Relaxed structures: LiSrTiH6

In LiSrTiH6, one Ti atom in 4 was replaced by V, Sn or Pt. All runs used one cell of 36 atoms, in which the atoms and the lattice relaxed.

V substituting for Ti in LiSrTiH6 (F-43m), 1 in 4, spin-polarized, relaxed in PBEsol (VASP):
{"group": "P-43m", "cell": {"a": 7.542}, "sites": [["H", "6f", 0, 0, 0.2559], ["H", "6g", 0.2609, 0.5, 0.5], ["H", "12h", 0, 0.2445, 0.5], ["Li", "1a", 0, 0, 0], ["Li", "3c", 0, 0.5, 0.5], ["Sr", "4e", 0.2577, 0.2577, 0.2577], ["Ti", "3d", 0, 0, 0.5], ["V", "1b", 0.5, 0.5, 0.5]]}

Sn substituting for Ti in LiSrTiH6 (F-43m), 1 in 4, spin-polarized, relaxed in PBEsol (VASP):
{"group": "P-43m", "cell": {"a": 7.567}, "sites": [["H", "6f", 0, 0, 0.2537], ["H", "6g", 0.2545, 0.5, 0.5], ["H", "12h", 0, 0.2468, 0.5], ["Li", "1a", 0, 0, 0], ["Li", "3c", 0, 0.5, 0.5], ["Sn", "1b", 0.5, 0.5, 0.5], ["Sr", "4e", 0.2419, 0.2419, 0.2419], ["Ti", "3d", 0, 0, 0.5]]}

Pt substituting for Ti in LiSrTiH6 (F-43m), 1 in 4, spin-polarized, relaxed in PBEsol (VASP):
{"group": "P-43m", "cell": {"a": 7.53}, "sites": [["H", "6f", 0, 0, 0.2532], ["H", "6g", 0.2817, 0.5, 0.5], ["H", "12h", 0, 0.2484, 0.5], ["Li", "1a", 0, 0, 0], ["Li", "3c", 0, 0.5, 0.5], ["Pt", "1b", 0.5, 0.5, 0.5], ["Sr", "4e", 0.2437, 0.2437, 0.2437], ["Ti", "3d", 0, 0, 0.5]]}
